Relaxed structures: amorphous Hf78Y22 oxynitride with 33% N

A learned potential made each cell by melting and quenching, and DFT then relaxed it at 0 K.

A cell of the glass, with its volume free (Hf29N20O40Y8), relaxed in r2SCAN+rVV10:
97
Lattice="10.8487 0 0 0 10.8487 0 0 0 10.8487" pbc="T T T"
Hf 4.514 3.554 0.075
O 4.769 7.519 0.104
Hf 7.348 1.574 0.226
Hf 1.336 4.429 0.264
Y 5.203 9.678 0.431
N 9.156 0.417 0.714
O 3.194 5.099 0.678
O 6.159 3.037 1.143
Hf 10.258 2.033 1.179
Hf 2.816 1.269 1.354
N 1.876 7.903 1.362
N 7.585 8.75 1.353
O 10.279 8.999 1.441
O 1.323 2.65 1.624
N 8.711 3.183 1.61
Y 10.17 6.717 1.596
Hf 3.57 6.722 1.805
Hf 7.235 4.72 1.896
O 4.649 0.375 1.97
O 0.577 5.041 2.022
O 3.888 2.841 2.06
N 5.534 5.819 2.228
O 4.778 8.516 2.53
Hf 8.65 10.159 2.607
O 8.284 6.256 2.7
N 2.077 10.756 2.669
Hf 6.766 7.658 2.889
Hf 0.943 9.068 2.93
N 7.249 0.861 3.099
Hf 5.414 1.995 3.16
O 10.34 1.714 3.261
Hf 3.778 9.946 3.506
Hf 8.451 2.57 3.704
Y 1.011 3.716 3.712
N 3.009 5.777 3.668
N 6.685 3.672 3.819
O 0.032 7.342 3.862
N 10.241 9.961 3.951
Hf 4.882 5.109 4.131
N 7.76 8.982 4.247
O 9.7 3.968 4.509
O 2.447 8.671 4.458
O 5.707 6.949 4.606
N 4.809 0.459 4.659
O 4.375 3.078 4.747
O 1.587 1.847 5.018
Hf 1.783 6.651 5.148
Hf 10.679 0.745 5.165
Hf 9.685 8.346 5.21
Hf 6.738 10.677 5.221
O 8.652 1.164 5.362
O 0.961 4.841 5.557
Hf 3.356 1.621 5.836
O 8.372 6.725 6.009
Hf 9.696 5.082 6.176
O 5.245 5.188 6.295
Hf 6.442 7.112 6.396
O 10.809 7.064 6.431
O 10.723 9.768 6.37
Y 6.045 3.215 6.511
N 6.053 9.113 6.557
N 2.754 6.725 6.916
N 6.639 1.001 7.025
O 3.13 0.064 7.094
N 8.16 3.841 7.107
N 10.576 1.581 7.165
Y 3.742 8.752 7.44
Hf 8.57 1.826 7.496
N 3.558 2.851 7.514
Hf 3.794 5.242 7.874
O 10.562 4.792 7.973
O 5.206 6.95 8.099
Y 1.165 2.965 8.249
Hf 10.77 10.531 8.198
Hf 6.668 10.175 8.311
O 8.763 10.652 8.444
Y 0.83 6.786 8.484
Hf 3.552 0.968 8.996
O 4.732 10.067 8.977
O 1.441 0.674 9.09
O 2.149 4.95 9.077
O 7.364 8.188 9.203
O 2.426 8.292 9.178
O 8.183 2.389 9.492
O 5.152 4.848 9.481
N 10.628 8.912 9.535
Y 9.084 4.393 9.554
Hf 6.158 6.692 9.907
O 5.141 1.819 10.017
O 10.815 3.083 10.24
N 6.93 10.625 10.331
O 2.755 2.591 10.371
O 10.735 5.821 10.468
Hf 8.723 9.448 10.53
Hf 1.535 9.182 10.646
O 7.595 5.516 10.788
O 3.051 10.638 10.799

A cell of the glass, with its volume free (Hf30N21O42Y9), relaxed in r2SCAN+rVV10:
102
Lattice="11.0289 0 0 0 11.0289 0 0 0 11.0289" pbc="T T T"
Hf 4.349 9.37 0.152
N 7.32 2.135 0.38
Y 0.499 4.58 0.452
O 2.669 5.822 0.463
Y 5.225 1.374 0.589
Hf 10.048 9.491 0.606
Hf 7.069 7.343 0.723
O 9.605 0.596 0.826
O 0.839 10.534 0.971
O 9.64 3.323 1.187
O 2.923 8.416 1.291
O 7.657 5.52 1.353
O 0.378 8.07 1.406
O 4.92 4.886 1.463
Hf 0.495 1.464 1.626
N 8.604 8.448 1.769
Hf 4.044 6.684 1.864
O 5.113 10.338 1.879
Hf 8.423 1.728 2.075
O 4.666 1.822 2.52
N 10.834 5.617 2.497
N 5.802 7.494 2.647
N 1.254 3.392 2.671
Hf 1.402 9.469 2.661
Y 3.708 3.587 2.78
O 1.793 0.565 3.08
Hf 9.988 7.41 3.124
Y 6.922 9.457 3.081
Hf 9.974 3.905 3.179
O 7.735 0.409 3.315
N 10.238 1.692 3.337
O 7.921 3.371 3.363
Y 6.857 5.572 3.487
O 10.594 9.571 3.501
N 3.43 6.067 3.732
Y 4.081 0.173 3.795
O 2.93 9.157 3.904
Hf 1.47 5.208 3.978
O 5.451 4.105 4.197
O 0.77 7.255 4.225
Hf 1.161 1.972 4.632
N 8.729 6.532 4.602
Hf 9.409 0.142 4.732
Hf 4.408 7.937 4.703
O 5.448 9.61 4.781
O 10.976 4.143 4.928
N 2.828 3.348 4.994
Hf 6.806 2.669 5.165
O 8.082 9.4 5.154
N 5.307 1.277 5.348
O 2.555 0.669 5.656
Hf 4.318 5.001 5.677
N 5.736 6.603 5.713
N 10.813 1.084 5.936
N 8.082 1.132 5.988
O 2.292 5.695 6.132
Hf 1.331 7.628 6.085
N 8.223 3.791 6.223
Hf 7.657 7.61 6.208
Hf 9.698 5.272 6.275
Hf 3.875 2.159 6.542
O 0.834 9.484 6.525
Y 6.409 10.808 6.518
N 3.341 8.336 6.561
N 5.426 3.628 6.813
Hf 9.585 2.286 7.099
N 11.017 6.686 7.185
Hf 2.625 10.313 7.172
N 10.722 3.972 7.563
N 8.265 6.146 7.598
O 6.128 8.583 7.707
O 8.836 8.769 7.654
O 4.067 0.565 7.834
Hf 7.073 4.418 7.811
Hf 1.41 4.887 7.902
O 2.581 3.157 8.002
Hf 4.336 7.615 8.176
Y 10.581 10.162 8.168
O 3.938 5.696 8.535
O 9.97 1.168 8.731
O 1.507 10.936 8.652
O 7.01 0.123 8.788
O 8.115 3.004 8.945
Hf 9.939 6.699 9.03
Hf 7.483 9.138 9.142
N 3.174 8.545 9.51
Y 2.499 1.62 9.587
N 0.93 5.963 9.616
Hf 8.357 1.103 9.889
O 6.404 4.812 9.854
O 10.918 8.463 9.895
O 9.034 10.141 9.994
O 8.23 7.48 10.099
O 9.582 5.121 10.271
Hf 4.441 4.947 10.425
Hf 1.675 7.597 10.626
O 3.767 0.126 10.659
O 4.036 3.013 10.66
O 6.347 9.224 10.831
Hf 8.027 4.12 10.936
O 1.057 2.451 11.006
O 5.094 7.03 10.979

A cell of the glass, with its volume free (Hf30N20O42Y8), relaxed in r2SCAN+rVV10:
100
Lattice="10.9195 0 0 0 10.9195 0 0 0 10.9195" pbc="T T T"
Hf 3.985 5.342 0.031
Hf 1.038 4.262 0.084
O 8.478 0.964 0.388
O 10.489 5.693 0.385
O 8.171 6.496 0.418
Hf 4.405 10.775 0.433
O 7.374 3.785 0.48
N 3.286 8.884 0.507
O 6.013 1.163 1.015
N 5.414 6.556 0.979
O 10.909 1.015 1.095
O 6.048 9.466 1.054
N 2.371 5.82 1.154
O 8.751 9.154 1.164
N 0.395 8.086 1.3
O 4.342 3.753 1.394
Hf 1.972 1.299 1.63
Hf 10.587 9.981 1.726
N 1.299 3.282 1.804
Hf 7.539 10.756 1.827
Y 9.6 2.593 1.878
Hf 7.005 5.426 1.851
Hf 2.345 7.836 1.961
N 3.836 0.802 2.348
Hf 5.44 8.09 2.5
Hf 5.25 2.299 2.639
O 8.882 4.728 2.66
Y 10.602 6.213 2.697
O 1.397 10.553 2.699
Hf 2.732 4.48 2.832
O 9.311 0.06 2.997
O 7.202 1.556 3.184
O 6.235 4.134 3.244
N 6.733 6.781 3.448
N 3.735 8.631 3.441
O 3.832 6.096 3.601
O 6.777 9.546 3.657
O 9.495 7.637 3.926
O 1.21 7.875 3.864
N 10.205 2.604 3.991
O 3.852 3.231 4.036
O 1.187 5.158 3.975
Y 3.179 10.579 4.226
Y 7.997 3.424 4.47
Hf 10.038 0.838 4.819
Hf 5.427 5.489 4.815
O 5.122 1.038 4.869
Hf 7.707 7.965 4.883
Hf 6.901 0.13 5.13
Hf 2.913 7.401 5.136
O 0.872 10.523 5.199
Hf 10.733 8.62 5.263
O 8.914 9.88 5.342
Y 0.456 3.865 5.563
N 8.234 1.545 5.809
O 6.108 3.84 5.827
Hf 4.25 2.597 6.034
N 6.452 6.794 6.073
O 2.408 3.391 6.297
O 9.211 4.178 6.271
N 3.834 5.856 6.291
N 3.965 8.73 6.295
O 1.197 7.619 6.363
O 10.837 1.758 6.568
N 9.211 7.61 6.611
N 3.293 0.893 6.937
N 6.664 10.076 6.878
Hf 1.325 0.141 7.187
Hf 9.055 2.413 7.367
Y 7.804 5.615 7.37
O 10.643 9.764 7.419
O 0.857 5.144 7.558
Hf 4.928 7.143 7.558
Hf 8.624 9.584 7.608
Hf 4.631 10.183 7.634
Hf 10.867 6.907 7.789
Hf 2.86 4.726 7.859
O 4.373 3.23 7.958
O 2.467 9.822 8.391
O 8.793 0.786 8.644
O 7.935 3.575 8.691
O 0.996 1.289 8.807
O 6.38 6.286 8.825
O 9.382 6.062 8.937
O 5.092 8.72 8.928
Hf 3.16 1.788 9.083
O 3.705 6.189 9.052
O 8.472 8.659 9.356
N 4.931 0.734 9.463
O 0.593 7.729 9.458
N 2.645 3.773 9.824
Y 6.859 1.921 10.032
Hf 10.313 1.058 10.056
Hf 1.784 9.359 10.153
Hf 8.859 4.664 10.295
Y 6.552 7.862 10.31
N 10.228 3.134 10.416
O 10.746 9.982 10.519
Hf 9.823 7.732 10.74
N 2.502 0.546 10.769

A cell of the glass, with its volume free (Hf29N20O40Y8), relaxed in r2SCAN+rVV10:
97
Lattice="10.9224 0 0 0 10.9224 0 0 0 10.9224" pbc="T T T"
Y 6.188 9.973 0.045
O 1.062 5.115 0.423
Hf 10.914 9.621 0.461
N 2.006 9.719 0.502
N 10.054 3.084 0.669
O 7.018 7.846 0.83
Y 7.63 3.915 0.992
O 4.496 8.74 1.186
Hf 2.995 4.74 1.275
O 9.686 8.134 1.327
Hf 9.229 1.16 1.368
N 4.823 0.444 1.534
Hf 5.351 6.907 1.525
O 4.151 3.158 1.72
N 7.625 10.529 1.68
Hf 10.914 4.203 2.2
O 6.255 5.13 2.218
Hf 3.174 10.212 2.201
N 10.513 10.572 2.282
O 7.559 2.221 2.601
Hf 7.88 8.701 2.607
O 3.797 6.091 2.7
Hf 6.283 0.614 2.938
N 1.929 4.013 2.899
N 2.252 0.934 3.152
O 10.186 2.308 3.163
O 2.235 8.561 3.178
N 9.221 4.785 3.328
O 0.562 6.188 3.288
N 6.217 7.547 3.326
Y 0.088 8.399 3.311
Hf 3.369 2.615 3.43
Hf 0.426 0.782 3.921
O 9.089 7.694 4.134
O 4.092 9.996 4.123
Hf 8.501 3.12 4.232
O 5.144 1.852 4.318
Hf 5.67 5.586 4.256
Hf 2.462 5.937 4.319
N 7.125 9.984 4.3
Hf 5.421 8.726 4.786
N 3.984 4.388 4.869
Hf 10.225 5.7 4.94
O 0.604 9.949 4.904
O 6.76 3.953 5.161
Hf 2.437 9.041 5.153
N 3.78 7.392 5.343
O 8.719 1.366 5.364
O 1.107 4.849 5.52
O 1.036 7.447 5.481
O 0.619 1.751 5.801
O 9.458 3.881 5.93
N 6.452 6.596 5.944
Hf 8.069 7.887 5.858
Hf 5.007 2.962 6.044
Hf 7.359 10.883 6.217
O 3.113 2.425 6.74
N 9.297 6.566 6.678
O 5.756 1.141 6.84
N 5.883 9.352 6.766
O 2.931 10.303 6.75
O 8.791 9.473 6.855
Hf 9.841 2.049 7.036
Hf 1.856 4.062 7.15
Y 7.66 5.009 7.157
Hf 1.768 0.931 7.47
Y 4.782 7.312 7.503
Y 0.297 7.499 7.655
O 10.895 0.165 7.809
O 5.972 3.572 7.85
N 8.27 0.936 7.924
Hf 4.659 10.685 7.908
N 3.451 5.156 7.966
O 0.654 2.69 8.242
N 0.547 5.298 8.426
O 8.855 3.389 8.491
O 6.333 6.158 8.817
Hf 9.248 10.272 8.752
N 2.192 7.67 8.883
O 3.08 0.789 8.99
Hf 7.089 2.142 9.068
O 4.685 9.116 9.239
Hf 4.958 4.794 9.357
O 5.657 0.732 9.501
O 10.315 8.558 9.489
O 7.706 9.283 9.542
Hf 2.147 5.77 9.554
Hf 10.318 4.058 9.789
O 3.18 3.826 10.294
Y 8.556 7.405 10.321
O 8.823 5.256 10.43
Hf 3.246 8.431 10.426
O 9.947 0.2 10.542
O 5.917 3.414 10.465
Y 4.122 1.844 10.777
O 7.846 1.843 10.842
N 3.979 6.303 10.82

A cell of the glass, with its volume free (Hf30N21O42Y9), relaxed in r2SCAN+rVV10:
102
Lattice="10.9838 0 0 0 10.9838 0 0 0 10.9838" pbc="T T T"
O 1.578 0.417 0.107
O 10.672 5.293 0.229
O 7.221 9.742 0.276
O 1.305 7.514 0.4
O 4.512 0.575 0.477
O 5.453 6.992 0.51
O 6.877 3.997 0.576
N 4.193 3.225 0.75
O 9.863 1.206 0.874
O 1.199 2.864 0.876
N 3.078 5.749 1.059
O 8.363 6.655 1.228
Hf 10.436 7.163 1.164
Hf 3.369 7.841 1.249
N 7.034 1.485 1.265
Hf 2.803 1.715 1.415
O 10.37 9.136 1.743
Hf 0.18 0.012 1.758
Hf 5.996 10.703 1.805
O 9.019 4.023 2.033
Hf 0.016 4.083 1.98
O 5.178 8.791 2.133
Hf 6.63 7.227 2.299
Hf 3.967 4.372 2.409
Hf 7.211 3.13 2.603
O 1.971 0.283 2.687
O 5.769 5.49 2.652
N 0.195 5.962 2.798
N 2.613 8.404 3.049
O 7.603 9.971 3.04
N 2.874 2.78 3.241
N 10.402 0.026 3.621
N 5.223 0.274 3.608
O 5.414 3.266 3.749
Hf 9.454 9.147 3.672
O 0.128 3.082 3.818
O 8.397 7.374 3.858
Hf 1.704 6.873 3.999
N 8.035 1.958 4.076
O 3.176 5.332 4.167
O 5.967 7.542 4.281
Y 4.4 9.118 4.372
Y 1.4 10.141 4.546
Hf 4.196 1.739 4.636
Y 9.574 5.511 4.645
O 0.158 8.255 4.645
Hf 7.14 0.168 4.719
O 7.488 4.62 4.712
Hf 1.81 3.87 4.835
Hf 9.957 1.642 4.89
Y 5.41 5.481 4.92
O 8.673 9.629 5.449
N 0.751 5.466 5.527
O 3.074 0.171 5.584
O 6.08 9.691 5.848
O 9.637 3.45 5.929
N 2.926 7.877 5.897
Hf 7.386 8.03 5.86
O 5.8 1.547 5.976
Hf 7.386 2.979 5.983
N 0.196 0.454 6.188
N 2.874 2.818 6.214
N 8.272 0.996 6.518
O 8.925 6.732 6.528
O 5.485 4.108 6.653
O 5.977 6.797 6.734
Y 0.899 7.236 6.848
Hf 1.841 1.125 7.059
Hf 9.522 10.54 7.412
O 8 3.992 7.65
Y 6.212 0.038 7.68
Hf 3.894 7.832 7.761
O 10.685 8.812 7.765
Hf 10.082 3.992 7.858
O 0.589 2.62 8.034
Hf 3.978 3.417 7.998
N 7.849 9.007 8.007
Hf 6.529 5.305 8.124
O 10.879 5.768 8.45
Hf 9.169 7.491 8.469
O 1.961 10.785 8.555
O 4.1 1.546 8.747
N 2.144 7.485 8.749
N 4.802 9.499 8.662
O 4.984 6.567 8.993
N 2.884 4.649 9.226
N 5.574 3.906 9.294
N 9.864 0.067 9.372
O 6.909 1.081 9.503
N 7.827 6.212 9.458
O 9.517 3.468 9.759
Y 0.813 9.208 9.772
Hf 3.598 10.733 9.751
Hf 1.454 5.943 9.918
Y 6.41 8.202 9.859
Y 0.154 1.839 10.056
O 10.047 7.896 10.239
Hf 4.451 5.2 10.545
Hf 8.309 0.369 10.743
Hf 5.782 2.363 10.727
Hf 8.518 4.915 10.93
O 3.049 9.224 10.875

A cell of the glass, with its volume free (Hf30N20O42Y8), relaxed in r2SCAN+rVV10:
100
Lattice="10.9182 0 0 0 10.9182 0 0 0 10.9182" pbc="T T T"
O 3.697 9.726 0.098
Y 9.177 8.962 0.151
Hf 6.217 5.956 0.255
Hf 3.326 6.791 0.251
O 10.384 5.533 0.538
O 1.433 0.907 0.661
N 7.664 7.302 0.664
O 4.843 4.32 0.806
Hf 1.826 9.677 0.805
O 9.765 1.757 0.931
O 6.181 2.074 1.131
Hf 4.464 0.578 1.175
Hf 2.667 3.461 1.276
N 7.547 4.522 1.388
O 7.874 9.941 1.426
N 2.466 5.43 1.7
O 4.976 6.984 1.68
Hf 8.685 6.109 1.905
Hf 0.763 6.578 1.881
O 10.011 7.888 2.031
N 2.18 8.073 2.148
O 0.387 10.104 2.243
Y 7.689 0.917 2.34
Hf 0.231 1.17 2.432
Y 6.544 8.601 2.512
O 3.019 10.569 2.456
O 1.119 3.022 2.558
Hf 5.853 3.649 2.563
N 3.864 2.375 2.744
N 5.602 10.792 2.717
Y 3.686 6.407 3.446
O 10.73 6.042 3.582
N 7.817 6.863 3.609
N 9.543 1.332 3.725
O 7.232 2.763 3.732
Hf 1.768 9.438 3.766
Hf 4.181 0.617 4.097
Hf 9.555 7.884 4.114
N 5.297 4.869 4.185
N 1.604 0.745 4.342
O 8.195 9.514 4.309
Hf 1.985 2.727 4.378
O 10.876 9.389 4.706
Hf 8.939 3.09 4.803
O 2.603 4.702 4.761
O 2.13 7.488 4.821
O 5.113 7.745 4.815
O 3.276 9.922 5.231
Hf 9.597 10.858 5.237
Hf 6.833 5.968 5.267
O 0.187 3.387 5.369
O 5.676 0.481 5.514
N 3.576 2.128 5.772
Y 0.859 5.681 5.762
Hf 4.277 4.189 5.879
N 8.514 4.866 5.95
O 10.15 7.197 5.899
Y 6.639 9.409 6.116
Hf 3.558 8.046 6.226
N 8.669 2.093 6.491
O 0.07 0.558 6.56
Hf 2.077 0.22 6.675
O 7.46 7.405 6.661
N 5.985 4.846 6.905
O 3.498 6.028 6.865
O 8.607 10.198 6.856
Hf 5.091 1.36 7.261
Hf 10.78 2.496 7.342
O 4.999 8.533 7.404
O 1.948 9.117 7.364
Hf 9.121 6.769 7.54
Hf 7.73 3.925 7.668
O 3.725 0.147 7.926
O 1.07 4.087 7.906
O 0.453 6.533 7.984
O 6.401 10.696 7.958
Hf 8.208 0.725 8.208
N 4.312 3.212 8.221
N 1.309 1.394 8.455
O 6.717 2.222 8.453
Hf 4.645 5.456 8.534
O 8.955 5.16 8.789
Hf 0.682 8.415 8.79
O 9.588 8.188 8.895
N 9.543 2.407 8.975
Hf 2.481 2.972 9.059
Y 4.989 9.59 9.265
O 6.412 4.568 9.575
Hf 0.89 5.406 9.671
N 2.892 5.134 9.757
N 4.944 7.024 9.847
O 9.091 10.863 9.799
Hf 10.872 1.056 10.116
O 5.427 0.647 10.227
Hf 5.503 2.735 10.173
O 0.462 9.913 10.16
N 1.4 7.432 10.476
O 0.925 3.428 10.572
O 3.548 2.289 10.728
Y 9.241 3.69 10.833
